Relaxed structures: amorphous Ni64Si36

A learned potential made each cell by melting and quenching, and DFT then relaxed it at 0 K.

A cell of the glass, with its volume free (Ni64Si36), relaxed in r2SCAN:
100
Lattice="10.3623 0 0 0 10.3623 0 0 0 10.3623" pbc="T T T"
Ni 7.428 6.451 0.017
Si 3.514 1.015 0.198
Ni 3.352 5.507 0.32
Ni 7.453 0.232 0.51
Ni 9.894 7.317 0.643
Si 9.493 9.664 0.565
Ni 8.354 2.483 0.684
Si 6.864 8.427 0.743
Ni 2.528 3.094 0.798
Si 0.256 2.5 0.997
Ni 3.179 9.201 1.048
Si 4.728 3.646 1.12
Si 1.206 4.99 1.139
Ni 5.565 1.354 1.495
Si 7.885 4.886 1.537
Ni 5.605 5.654 1.622
Si 3.92 7.197 1.906
Ni 0.817 9.185 1.971
Ni 1.961 1.128 2.12
Ni 1.68 6.968 2.095
Ni 9.802 0.834 2.346
Ni 5.371 8.902 2.295
Ni 6.57 3.366 2.519
Ni 9.84 5.563 2.499
Ni 7.895 9.463 2.626
Si 3.968 0.286 2.681
Si 7.612 1.356 2.755
Ni 9.11 3.184 2.831
Ni 3.208 5.082 2.817
Ni 7.487 6.947 2.842
Ni 3.958 2.589 2.923
Si 9.598 7.851 2.88
Ni 1.208 3.48 2.995
Ni 3.191 8.736 3.639
Si 5.132 4.438 3.825
Si 1.125 10.337 3.888
Ni 5.717 0.895 3.993
Si 8.04 4.859 3.997
Si 1.324 5.635 4.018
Ni 5.109 6.82 3.963
Ni 0.934 8.12 4.303
Si 6.328 9.011 4.26
Si 9.668 1.773 4.532
Ni 2.986 0.977 4.581
Si 2.753 3.285 4.672
Ni 8.62 8.513 4.842
Ni 7.417 2.773 4.852
Ni 9.585 6.348 4.859
Ni 7.939 0.367 4.951
Ni 10.074 3.987 5
Si 7.083 6.943 5.352
Ni 4.899 2.787 5.496
Ni 3.697 5.241 5.494
Ni 6.367 4.914 5.637
Si 3.672 7.616 5.59
Ni 4.478 9.835 5.826
Ni 1.142 2.173 5.946
Ni 10.319 10.344 5.852
Ni 1.69 6.589 6.107
Si 6.264 1.061 6.275
Ni 2.102 9.207 6.258
Si 10.348 8.012 6.364
Si 8.355 4.071 6.523
Ni 6.64 8.977 6.477
Si 1.402 4.459 6.56
Si 2.906 0.936 6.821
Ni 8.85 1.824 6.852
Ni 3.127 3.265 7.096
Ni 5.339 6.878 7.068
Ni 8.364 7.448 7.14
Ni 9.933 5.509 7.202
Si 8.625 9.784 7.22
Si 5.02 4.514 7.312
Ni 6.535 2.886 7.625
Si 0.631 0.93 7.919
Ni 3.231 5.724 8.033
Si 2.238 7.751 8.01
Si 5.036 9.076 8.048
Ni 4.676 1.167 8.091
Ni 7.307 5.336 8.062
Ni 0.233 3.218 8.166
Ni 6.886 0.219 8.373
Ni 0.297 9.118 8.398
Ni 2.832 9.832 8.747
Ni 2.365 1.942 8.899
Si 8.434 3.093 8.881
Si 9.157 6.563 9
Ni 9.187 0.851 9.186
Si 2.061 4.142 9.168
Ni 4.36 3.543 9.25
Ni 1.071 6.196 9.332
Ni 8.276 8.677 9.327
Si 5.371 5.914 9.415
Ni 3.956 7.682 9.542
Si 6.166 1.845 9.757
Ni 6.629 4.064 10.133
Ni 5.201 9.85 10.158
Ni 1.033 0.458 10.339
Ni 9.558 4.618 10.347
Si 1.484 8.339 10.287

A cell of the glass, with its volume free (Ni64Si36), relaxed in r2SCAN:
100
Lattice="10.3383 0 0 0 10.3383 0 0 0 10.3383" pbc="T T T"
Ni 1.967 8.829 0.025
Ni 3.308 3.495 0.157
Si 4.552 5.535 0.229
Si 8.456 1.621 0.331
Ni 9.027 9.661 0.28
Si 0.732 0.409 0.489
Ni 2.304 6.039 0.482
Si 0.32 7.303 0.471
Ni 4.376 7.833 0.704
Ni 9.046 3.651 0.908
Si 0.9 4.33 1.314
Ni 6.532 5.435 1.38
Ni 7.02 0.228 1.469
Ni 9.16 5.964 1.484
Si 2.163 2.058 1.616
Ni 6.643 2.732 1.635
Ni 7.792 8.038 1.584
Ni 4.433 1.656 1.669
Ni 0.505 9.025 1.991
Ni 2.831 10.116 1.997
Si 4.596 3.89 2.118
Si 2.439 7.738 2.136
Si 5.078 9.59 2.092
Ni 3.993 6.067 2.438
Ni 8.753 1.976 2.704
Si 5.935 7.259 2.695
Si 8.884 9.924 2.691
Si 7.729 4.222 2.883
Ni 1.595 5.695 2.912
Ni 0.602 0.877 3.089
Si 10.175 7.166 3.137
Ni 1.188 3.31 3.264
Si 6.786 1.212 3.568
Ni 9.7 4.844 3.627
Ni 7.932 6.643 3.622
Ni 6.819 9.225 3.67
Ni 2.84 1.712 3.814
Ni 5.824 5.189 3.82
Ni 4.124 8.263 3.79
Ni 5.309 2.773 3.898
Ni 4.673 0.32 4.014
Ni 3.333 4.245 4.162
Si 2.392 9.718 4.184
Ni 0.121 9.075 4.439
Si 9.885 2.66 4.572
Ni 1.949 7.363 4.584
Ni 8.672 0.585 4.821
Ni 7.63 3.063 4.918
Si 3.98 6.243 4.939
Si 8.415 8.379 5.123
Si 1.251 4.987 5.175
Ni 6.012 7.338 5.265
Si 7.534 5.384 5.44
Ni 9.879 6.688 5.388
Si 0.837 0.671 5.491
Si 3.984 2.646 5.721
Ni 1.706 2.794 5.768
Ni 5.951 1.334 5.864
Si 4.811 9.457 5.893
Ni 5.586 4.229 6.067
Ni 9.427 4.42 6.114
Ni 3.041 0.621 6.154
Ni 6.987 9.498 6.225
Si 1.033 8.006 6.509
Ni 3.207 4.935 6.641
Ni 3.404 7.83 6.597
Ni 9.771 2.088 6.742
Ni 9.786 9.746 6.719
Ni 7.793 7.147 7.064
Si 7.914 0.925 7.165
Si 5.49 6.227 7.241
Ni 0.923 4.053 7.643
Si 6.059 2.656 7.655
Ni 7.437 4.746 7.72
Si 9.748 6.082 7.688
Ni 4.699 0.535 7.906
Si 1.411 1.637 7.903
Ni 5.617 8.444 7.887
Ni 1.739 9.67 7.894
Ni 3.358 2.725 7.965
Ni 8.009 9.233 8.333
Si 9.243 3.41 8.569
Ni 4.964 4.444 8.614
Ni 1.369 7.069 8.59
Ni 3.858 6.725 8.747
Ni 9.667 0.902 8.847
Si 10.207 8.879 8.825
Si 2.529 4.869 8.853
Si 3.643 8.979 8.877
Ni 6.862 0.813 9.221
Ni 6.293 6.604 9.453
Ni 7.042 3.22 9.617
Ni 8.734 7.272 9.58
Ni 2.723 0.935 9.736
Ni 0.118 5.191 9.715
Si 4.929 2.069 9.784
Si 8.004 5.212 9.936
Ni 0.793 2.62 10.001
Si 6.696 8.826 10.084
Ni 4.884 10.167 10.326

A cell of the glass, with its volume free (Ni64Si36), relaxed in r2SCAN:
100
Lattice="10.3569 0 0 0 10.3569 0 0 0 10.3569" pbc="T T T"
Ni 3.19 3.416 0.007
Si 6.092 9.826 0.037
Si 9.037 4.818 0.08
Ni 7.292 3.606 0.548
Ni 3.874 5.739 0.517
Ni 8.392 9.787 0.512
Ni 5.117 1.981 0.616
Ni 0.117 8.46 0.567
Si 8.514 7.291 0.707
Ni 6.448 6.069 0.799
Ni 1.278 2.142 0.87
Ni 2.633 7.824 0.906
Ni 1.942 10.074 0.873
Ni 0.197 6.125 1.217
Si 5.246 4.138 1.305
Si 8.357 1.74 1.428
Si 3.266 1.266 1.627
Si 1.952 4.459 1.558
Ni 4.454 9.579 1.575
Ni 6.783 8.307 1.776
Si 4.647 7.322 1.866
Ni 10.17 0.402 1.987
Ni 6.547 0.469 2.043
Ni 10.028 3.613 2.061
Ni 8.28 5.381 2.269
Si 1.107 8.531 2.61
Ni 3.771 3.118 2.69
Ni 6.513 2.758 2.75
Ni 2.066 6.416 2.776
Ni 9.221 7.682 2.908
Ni 4.432 5.468 3.102
Si 8.236 9.824 3.125
Ni 2.001 0.157 3.268
Si 0.839 2.077 3.308
Si 6.632 6.517 3.329
Si 10.271 5.551 3.421
Ni 3.403 8.378 3.502
Si 5.686 9.147 3.523
Ni 4.394 0.636 3.596
Ni 8.914 1.675 3.687
Ni 1.776 4.202 3.805
Si 8.064 3.781 3.935
Ni 10.187 9.611 4.229
Si 5.137 2.543 4.473
Ni 6.764 0.657 4.69
Ni 2.714 2.061 4.698
Ni 6.137 4.65 4.744
Ni 8.434 5.916 4.842
Si 2.917 6.138 4.817
Ni 7.354 8.293 4.817
Ni 10.032 3.637 4.976
Ni 5.047 6.922 5.017
Ni 1.602 8.131 5.093
Ni 3.731 4.122 5.377
Si 2.762 10.273 5.358
Ni 0.48 1.251 5.465
Ni 0.716 5.752 5.523
Si 9.682 7.786 5.475
Ni 4.7 9.259 5.47
Si 8.78 1.998 5.963
Si 1.683 3.33 6.242
Ni 8.731 10.07 6.248
Ni 4.681 1.308 6.309
Si 6.684 6.141 6.431
Ni 7.822 4.034 6.506
Si 3.339 7.823 6.585
Si 6.456 9.779 6.621
Si 0.702 9.656 6.748
Si 5.568 3.505 6.797
Si 9.415 5.745 7.093
Ni 2.231 1.118 7.209
Ni 7.003 1.573 7.235
Ni 4.454 5.606 7.176
Ni 8.133 7.715 7.157
Ni 1.031 7.387 7.371
Ni 5.558 7.874 7.428
Ni 10.087 3.567 7.511
Ni 3.479 3.21 7.749
Ni 4.025 9.838 7.774
Ni 10.034 1.036 7.928
Si 7.966 10.141 8.505
Si 5.076 1.684 8.637
Si 7.734 3.293 8.634
Ni 7.444 5.574 8.605
Ni 9.743 8.93 8.561
Ni 3.373 7.342 8.739
Si 2.969 5.092 8.845
Ni 1.703 9.365 8.835
Si 1.306 2.505 8.853
Ni 5.396 4.138 9.213
Si 5.417 6.515 9.231
Ni 9.623 6.588 9.167
Ni 7.186 8.081 9.411
Ni 3.084 1.149 9.505
Si 1.362 6.968 9.628
Ni 7.14 1.406 9.776
Ni 0.889 4.508 9.824
Ni 9.49 2.56 9.93
Si 3.706 9.304 9.877
Si 0.108 0.294 10.048

A cell of the glass, with its volume free (Ni64Si36), relaxed in r2SCAN:
100
Lattice="10.3418 0 0 0 10.3418 0 0 0 10.3418" pbc="T T T"
Ni 2.108 4.993 0.329
Si 6.686 5.951 0.262
Ni 9.924 4.605 0.358
Ni 0.177 0.41 0.921
Ni 8.18 0.909 0.945
Ni 8.68 6.924 0.923
Ni 3.106 0.854 1.042
Ni 5.69 1.562 0.975
Ni 1.343 2.694 1.025
Ni 6.894 8.836 0.987
Si 2.947 8.953 0.963
Ni 7.697 3.697 1.111
Ni 4.534 5.495 1.217
Ni 0.826 8.401 1.552
Si 9.551 2.525 1.728
Ni 3.675 3.182 1.73
Si 5.758 3.682 2.122
Ni 0.519 5.981 2.136
Ni 4.873 9.63 2.079
Ni 2.848 7.004 2.278
Si 5.171 7.39 2.311
Ni 8.94 9.282 2.308
Si 2.245 4.592 2.55
Si 8.952 5.024 2.537
Si 6.874 0.424 2.64
Ni 6.749 5.785 2.592
Si 2.226 1.769 3.023
Si 0.482 10.244 3.118
Ni 2.612 9.455 3.207
Ni 4.637 1.536 3.256
Ni 8.999 7.156 3.44
Ni 6.798 8.603 3.384
Ni 8.975 1.146 3.536
Ni 0.36 3.418 3.454
Ni 7.665 3.393 3.503
Ni 4.339 5.159 3.599
Si 0.919 7.587 3.711
Si 5.028 9.897 4.34
Ni 1.515 5.467 4.445
Si 5.405 3.286 4.463
Si 3.415 7.065 4.454
Ni 3.002 3.296 4.603
Si 8.68 9.205 4.591
Ni 6.685 1.252 4.763
Ni 5.648 7.066 4.756
Ni 9.292 4.965 4.864
Si 7.129 5.444 4.851
Ni 0.778 1.368 5.019
Ni 3.142 0.738 5.076
Si 9.182 2.684 5.238
Si 1.586 9.455 5.349
Ni 8.229 7.344 5.814
Ni 6.632 9.199 5.802
Ni 7.151 3.399 5.862
Ni 3.947 8.718 5.897
Ni 1.783 7.274 5.968
Ni 8.804 0.469 6.123
Ni 5.137 4.953 6.081
Ni 0.713 3.933 6.309
Si 2.823 5.079 6.251
Ni 4.828 2.248 6.355
Si 10.17 6.275 6.454
Si 2.485 2.42 6.665
Ni 10.307 8.701 6.842
Si 6.518 0.742 7.027
Si 6.153 7.246 6.974
Ni 7.981 5.328 7.084
Si 3.888 0.294 7.162
Ni 1.544 0.353 7.32
Si 10.319 2.013 7.357
Ni 3.853 6.779 7.467
Si 8.186 8.967 7.592
Ni 8.093 2.225 7.737
Si 6.141 3.586 7.817
Si 2.239 8.384 7.799
Ni 3.831 3.862 7.983
Ni 5.343 9.138 8.02
Ni 1.469 5.83 8.117
Si 9.878 4.495 8.334
Ni 5.838 5.712 8.508
Ni 9.34 6.924 8.543
Ni 9.588 0.253 8.576
Ni 1.503 3.254 8.665
Ni 5.083 1.476 8.805
Ni 7.207 0.024 9.184
Ni 7.841 4.417 9.231
Ni 7.126 7.758 9.189
Ni 3.117 9.929 9.189
Si 3.822 5.617 9.426
Ni 0.694 8.92 9.392
Si 1.371 1.07 9.542
Ni 9.663 2.443 9.709
Si 7.213 2.248 9.766
Ni 2.523 7.376 9.828
Si 3.353 2.695 9.93
Ni 5.433 3.768 10.059
Si 5.187 9.934 10.185
Si 0.465 6.681 10.273
Ni 4.877 7.647 10.322
Si 8.958 9.073 10.307

A cell of the glass, with its volume free (Ni64Si36), relaxed in r2SCAN:
100
Lattice="10.3355 0 0 0 10.3355 0 0 0 10.3355" pbc="T T T"
Ni 9.798 4.942 -0.001
Ni 3.518 3.116 0.468
Ni 4.901 7.687 0.505
Ni 8.857 9.078 0.595
Ni 6.362 10.202 0.631
Si 1.752 5.317 0.749
Ni 2.485 7.567 0.67
Ni 1.074 3.052 0.848
Si 5.498 4.312 0.782
Ni 3.773 10.066 0.83
Si 1.006 9.341 0.89
Ni 0.158 7.024 1.145
Si 9.318 2.924 1.257
Si 6.929 8.065 1.294
Si 4.982 1.661 1.414
Ni 7.332 1.889 1.398
Ni 9.759 0.741 1.711
Ni 7.613 4.276 1.742
Si 8.515 6.215 1.771
Ni 2.256 1.314 2.056
Ni 3.79 5.02 2.131
Ni 6.078 6.191 2.315
Ni 10.25 4.796 2.35
Si 3.871 7.227 2.566
Si 7.911 10.055 2.599
Ni 2.414 9.043 2.653
Si 2.07 3.604 2.789
Ni 10.167 8.788 2.844
Ni 5.346 8.927 2.824
Ni 5.721 3.567 3.144
Ni 1.789 6.314 3.098
Si 3.92 0.38 3.256
Ni 0.046 2.5 3.275
Ni 8.021 7.756 3.285
Ni 6.098 1.053 3.364
Si 0.791 0.359 3.509
Si 7.985 2.862 3.513
Si 9.892 6.475 3.875
Ni 7.61 5.246 4.198
Si 5.154 5.502 4.241
Ni 8.86 0.914 4.487
Ni 2.465 1.784 4.505
Ni 3.261 4.329 4.506
Si 1.407 8.171 4.495
Ni 0.713 4.416 4.635
Ni 7.084 9.467 4.649
Si 4.58 2.381 4.761
Ni 3.398 6.885 4.999
Ni 3.224 9.435 4.982
Si 5.182 8.381 5.141
Ni 9.595 8.524 5.28
Ni 6.76 2.359 5.441
Si 7.582 7.281 5.49
Si 0.568 2.238 5.551
Ni 8.955 3.397 5.576
Ni 1.05 0.043 5.694
Ni 5.209 0.362 5.84
Si 1.732 5.723 6.029
Ni 9.389 5.837 5.99
Ni 4.944 4.034 6.285
Ni 5.583 6.41 6.271
Si 7.597 0.378 6.427
Si 7.217 4.621 6.436
Ni 2.369 3.498 6.573
Ni 1.527 8.036 6.765
Si 3.08 0.197 6.907
Ni 6.489 8.697 6.997
Ni 9.546 1.327 7.084
Ni 3.984 8.34 7.246
Si 5.444 2.103 7.349
Si 9.565 7.627 7.346
Si 0.237 3.773 7.382
Ni 3.465 5.652 7.474
Si 0.42 9.841 7.693
Ni 7.607 2.522 7.84
Ni 7.545 6.646 7.761
Ni 1.553 1.59 7.899
Ni 0.66 5.995 8.045
Ni 8.74 4.701 8.175
Ni 8.586 9.546 8.24
Ni 6.411 0.355 8.434
Ni 5.951 4.634 8.433
Si 3.849 3.568 8.47
Si 5.311 6.864 8.598
Ni 3.934 1.179 8.794
Si 2.548 7.218 8.804
Ni 2.448 9.568 8.977
Ni 1.766 4.03 9.092
Si 4.782 9.328 9.21
Ni 9.767 2.672 9.278
Ni 0.443 8.205 9.271
Ni 6.899 8.33 9.424
Si 8.931 6.998 9.644
Ni 0.086 0.392 9.679
Ni 5.782 2.432 9.727
Si 8.179 0.921 9.801
Si 7.664 3.668 9.846
Ni 3.826 5.537 9.951
Si 2.112 1.337 10.123
Ni 6.966 5.945 10.265

A cell of the glass, with its volume free (Ni64Si36), relaxed in r2SCAN:
100
Lattice="10.3268 0 0 0 10.3268 0 0 0 10.3268" pbc="T T T"
Si 8.88 5.168 0.093
Ni 2.444 7.965 0.151
Si 3.164 3.567 0.331
Ni 8.604 9.609 0.312
Si 9.098 1.772 0.391
Ni 0.478 3.795 0.367
Ni 0.663 6.344 0.495
Si 7.026 7.9 0.597
Ni 6.937 1.171 0.853
Ni 4.456 1.504 0.918
Ni 0.418 0.314 1.129
Si 5.907 3.22 1.06
Si 3.463 6.078 1.092
Ni 6.802 5.58 1.169
Si 2.67 10.076 1.25
Ni 2.229 1.947 1.649
Ni 8.18 3.517 1.684
Ni 8.892 7.085 1.769
Si 5.426 10.051 1.98
Ni 3.74 8.236 2.132
Ni 2.024 4.557 2.189
Si 10.113 5.107 2.242
Ni 1.173 8.442 2.255
Ni 7.402 9.093 2.441
Ni 0.029 2.577 2.454
Ni 4.188 3.38 2.706
Ni 8.655 0.813 2.861
Ni 4.606 5.98 3.018
Si 6.754 6.938 2.975
Ni 6.4 2.048 3.139
Si 6.2 4.427 3.204
Si 2.252 6.644 3.249
Si 9.507 8.848 3.211
Si 0.689 0.503 3.338
Ni 3.904 0.881 3.253
Ni 8.279 5.305 3.644
Si 2.073 2.722 3.835
Ni 5.437 8.525 3.823
Si 8.583 2.998 3.883
Ni 10.32 6.8 4.037
Si 3.199 9.166 4.125
Ni 0.318 4.347 4.266
Si 6.926 10.227 4.386
Ni 2.787 4.747 4.537
Ni 7.88 8.03 4.72
Ni 1.004 8.973 4.711
Si 4.95 2.253 4.847
Ni 0.039 1.937 4.995
Ni 2.22 0.758 5.085
Ni 6.289 6.194 5.135
Ni 3.844 6.997 5.11
Ni 9.189 10.074 5.203
Ni 6.631 3.759 5.285
Ni 4.803 0.031 5.413
Ni 7.675 1.684 5.476
Si 1.645 7.012 5.719
Si 4.626 4.842 5.793
Si 8.49 5.964 5.793
Ni 9.086 3.729 6.057
Si 5.671 8.273 6.068
Ni 3.246 2.823 6.258
Si 1.121 3.601 6.301
Ni 9.724 7.93 6.387
Ni 2.841 8.828 6.432
Ni 0.223 5.629 6.593
Ni 7.055 9.988 6.733
Ni 2.692 5.353 6.926
Si 0.762 9.658 6.933
Si 9.3 1.23 6.983
Si 3.379 0.686 7.056
Ni 5.52 1.988 7.195
Ni 7.409 7.359 7.243
Ni 1.24 1.548 7.38
Si 7.601 2.96 7.5
Ni 6.141 4.595 7.54
Ni 4.944 6.675 7.498
Ni 4.784 9.471 7.805
Si 8.714 9.133 8.033
Ni 8.595 5.175 8.057
Si 4.122 3.884 8.172
Ni 1.108 7.481 8.279
Si 3.38 7.864 8.509
Ni 1.883 3.584 8.568
Ni 9.683 2.915 8.657
Ni 7.805 1.086 8.783
Si 0.494 5.292 8.792
Ni 2.186 9.875 8.791
Ni 10.137 0.29 8.995
Ni 3.544 1.765 8.974
Si 6.739 6.14 9.078
Ni 6.719 9.018 9.072
Si 5.643 0.817 9.273
Ni 2.838 5.704 9.329
Ni 8.856 7.3 9.476
Ni 7.334 3.661 9.669
Si 1.337 1.753 9.805
Ni 5.037 4.788 9.981
Ni 4.999 7.228 10.098
Si 0.299 8.607 10.32
Ni 4.382 9.54 10.251
